Relaxed surfaces of Zn2H2SiO5 (Imm2)

Miller indices refer to the conventional cell with roughly a = 8.4 Å, b = 10.7 Å, c = 5.1 Å. A slab's termination, or an adsorbate's site, needn't be the most stable one. Unless it was free, the lattice is the bulk crystal's, which may come from another functional.

A (110) slab (8 H, 20 O, 4 Si and 8 Zn atoms), relaxed in r2SCAN+rVV10 with the first 15 atoms held:
40
Lattice="5.0616 0 0 2.5308 6.802 0 0 0 26.9484" pbc="T T F"
Zn 5.05 6.016 11.145
O 4.376 4.195 11.157
Si 5.014 2.86 11.826
O 1.561 3.003 11.938
O 2.377 0.036 12.896
Zn 2.519 1.932 13.274
O 4.376 2.53 13.282
H 4.153 6.463 13.374
H 6.823 6.306 13.574
O 2.381 5.844 14.164
H 6.823 5.382 14.754
O 1.845 2.357 15.046
H 4.153 5.226 14.953
Zn 5.05 2.954 15.054
O 4.908 4.851 15.432
O 5.601 4.875 7.744
H 5.98 5.757 7.947
H 4.697 4.88 8.077
H 1.616 3.756 8.357
O 4.24 0.526 8.484
Zn 2.681 1.512 8.8
O 2.369 3.329 8.838
O 1.546 0.243 9.763
Si 4.99 0.367 9.898
Zn 2.515 4.081 10.611
O 6.95 5.893 10.735
O 4.551 1.662 10.814
O 4.094 1.892 16.393
Si 2.486 2.053 16.507
O 1.843 0.728 17.201
Zn 5.056 5.706 17.162
O 2.038 3.305 17.442
Zn 5.045 0.835 17.759
O 6.902 5.841 17.764
Si 2.48 4.515 18.473
O 4.096 4.685 18.544
O 4.681 1.684 19.487
Zn 5.214 3.484 19.561
H 3.791 1.497 19.802
O 1.843 4.149 19.895

A (100) slab (12 H, 30 O, 6 Si and 12 Zn atoms), relaxed in r2SCAN+rVV10:
60
Lattice="5.0616 0 0 0 10.7096 0 0 0 28.7121" pbc="T T F"
H 3.482 0 7.622
O 4.45 0 7.606
Zn 0.103 1.462 8.621
Zn 0.103 9.247 8.621
O 1.88 1.924 8.711
O 1.88 8.786 8.711
H 4.862 5.355 9.559
Si 2.493 1.57 10.16
O 4.103 1.826 10.159
O 4.103 8.883 10.159
Si 2.493 9.139 10.16
O 2.162 0 10.491
O 4.993 5.355 10.509
H 4.092 5.355 10.895
H 1.615 5.355 11.191
O 1.815 2.348 11.413
O 1.815 8.362 11.413
O 2.441 5.355 11.716
Zn 0.025 1.76 11.88
Zn 0.025 8.949 11.88
Zn 2.533 3.663 12.643
Zn 2.533 7.046 12.643
O 4.957 0 12.694
O 4.367 3.135 13.022
O 4.367 7.574 13.022
H 4.214 0 13.316
H 1.805 0 13.605
O 2.422 0 14.356
O 1.564 3.622 14.356
Si 5.014 3.791 14.356
O 4.544 5.355 14.356
Si 5.014 6.918 14.356
O 1.564 7.087 14.356
H 1.805 0 15.107
H 4.214 0 15.396
O 4.367 3.135 15.69
O 4.367 7.574 15.69
O 4.957 0 16.018
Zn 2.533 3.663 16.069
Zn 2.533 7.046 16.069
Zn 0.025 1.76 16.833
Zn 0.025 8.949 16.833
O 2.441 5.355 16.996
O 1.815 2.348 17.3
O 1.815 8.362 17.3
H 1.615 5.355 17.521
H 4.092 5.355 17.818
O 2.162 0 18.221
O 4.993 5.355 18.203
Si 2.493 1.57 18.552
O 4.103 1.826 18.553
O 4.103 8.883 18.553
Si 2.493 9.139 18.552
H 4.862 5.355 19.153
O 1.88 1.924 20.001
O 1.88 8.786 20.001
Zn 0.103 1.462 20.091
Zn 0.103 9.247 20.091
H 3.482 0 21.09
O 4.45 0 21.106

A (310) slab (16 H, 40 O, 8 Si and 16 Zn atoms), relaxed in r2SCAN+rVV10 with the first 43 atoms held:
80
Lattice="5.0616 0 0 2.5308 16.6029 0 0 0 28.2329" pbc="T T F"
Zn 2.519 12.381 11.278
O 4.912 3.062 11.411
Zn 5.05 10.345 11.544
O 4.376 16.273 11.92
O 1.845 10.714 12.014
H 4.292 2.872 12.136
Zn 2.519 15.721 12.15
O 4.092 6.554 12.323
H 1.623 2.808 12.381
Si 2.483 6.73 12.369
O 2.377 13.831 12.558
O 2.017 8.243 12.764
O 2.377 2.655 12.969
H 6.684 13.677 13.146
Si 2.483 9.755 13.159
O 4.092 9.932 13.205
Zn 2.519 0.764 13.377
H 4.292 13.613 13.392
O 1.845 5.771 13.513
O 4.376 0.212 13.607
Zn 5.05 6.14 13.984
O 4.912 13.424 14.116
Zn 2.519 4.105 14.249
O 1.845 10.032 14.626
O 4.376 4.473 14.72
H 4.292 13.235 14.841
Zn 5.05 9.48 14.856
O 1.561 0.313 15.028
Si 5.014 0.489 15.074
H 6.684 13.17 15.087
O 4.908 7.59 15.264
O 4.548 2.002 15.469
O 2.377 13.017 15.675
Si 5.014 3.515 15.864
O 1.561 3.691 15.91
H 4.153 7.436 15.852
H 1.761 7.372 16.097
Zn 2.519 11.126 16.083
O 6.906 16.133 16.219
O 4.376 10.575 16.313
Zn 5.05 16.502 16.689
O 2.381 7.183 16.822
Zn 2.519 14.467 16.955
H 6.028 15.172 7.575
O 6.994 15.154 7.603
O 4.364 12.897 8.133
Zn 2.611 13.461 8.183
Zn 2.623 16.35 8.942
O 1.864 0.152 9.199
O 6.603 12.695 9.582
Si 4.988 12.926 9.615
H 3.807 8.952 9.916
O 4.705 8.902 10.258
O 4.63 14.376 10.28
Si 5.007 15.961 10.455
O 6.619 16.181 10.515
O 4.306 11.891 10.672
O 1.846 6.457 10.915
Zn 5.239 7.234 10.92
H 4.818 4.009 11.266
H 2.3 6.233 16.959
Zn 2.699 3.003 17.315
O 4.363 3.807 17.305
O 4.28 14.99 17.608
O 6.631 10.621 17.705
Si 5.029 10.911 17.761
O 4.753 12.518 17.869
O 2.327 1.316 18.035
H 1.452 1.189 18.472
Si 5 13.941 18.622
O 6.609 14.256 18.698
H 4.1 1.025 18.917
O 4.406 10.189 19.054
H 7.405 16.328 19.107
O 4.973 0.683 19.174
Zn 2.615 10.496 19.289
Zn 2.59 13.372 20.066
O 4.359 13.878 20.094
O 1.881 11.689 20.608
H 5.976 11.668 20.608

A (110) slab (12 H, 30 O, 6 Si and 12 Zn atoms), relaxed in r2SCAN+rVV10 with the first 26 atoms held:
60
Lattice="5.0616 0 0 2.5308 6.802 0 0 0 33.5525" pbc="T T F"
O 2.377 0.036 12.896
Zn 2.519 1.932 13.274
O 4.376 2.53 13.282
H 4.153 6.463 13.374
H 6.823 6.306 13.574
O 2.381 5.844 14.164
H 6.823 5.382 14.754
O 1.845 2.357 15.046
H 4.153 5.226 14.953
Zn 5.05 2.954 15.054
O 4.908 4.851 15.432
O 4.092 1.884 16.39
Si 2.483 2.027 16.502
O 1.845 0.692 17.17
Zn 5.05 5.672 17.183
O 2.017 3.258 17.466
Zn 5.05 0.843 17.749
O 6.906 5.823 17.761
Si 2.483 4.488 18.43
O 4.092 4.632 18.542
O 4.908 1.664 19.5
Zn 5.05 3.561 19.878
O 1.845 4.159 19.886
H 4.153 1.29 19.978
H 1.761 1.133 20.178
O 2.381 0.671 20.768
O 5.601 4.874 7.755
H 5.963 5.763 7.956
H 4.692 4.864 8.076
H 1.644 3.79 8.379
O 4.232 0.534 8.486
Zn 2.69 1.545 8.822
O 2.401 3.367 8.859
O 1.545 0.276 9.772
Si 4.987 0.39 9.899
Zn 2.523 4.108 10.641
O 4.533 1.7 10.792
O 6.957 5.921 10.75
Zn 5.051 6.041 11.148
O 4.385 4.233 11.203
Si 5.013 2.875 11.825
O 1.563 2.981 11.928
H 1.764 0.212 21.361
H 4.142 0.044 21.552
O 4.363 3.958 21.646
Zn 2.519 4.583 21.658
O 7.428 6.481 22.037
O 1.557 3.517 22.996
Si 5.01 3.677 23.109
Zn 5.043 0.534 23.766
O 4.368 2.36 23.821
O 4.561 4.941 24.027
O 1.828 0.669 24.371
Zn 2.505 2.465 24.367
Si 4.999 6.141 25.071
O 6.615 6.313 25.146
O 2.128 3.313 26.092
Zn 2.667 5.111 26.165
H 1.232 3.133 26.396
O 4.364 5.763 26.49
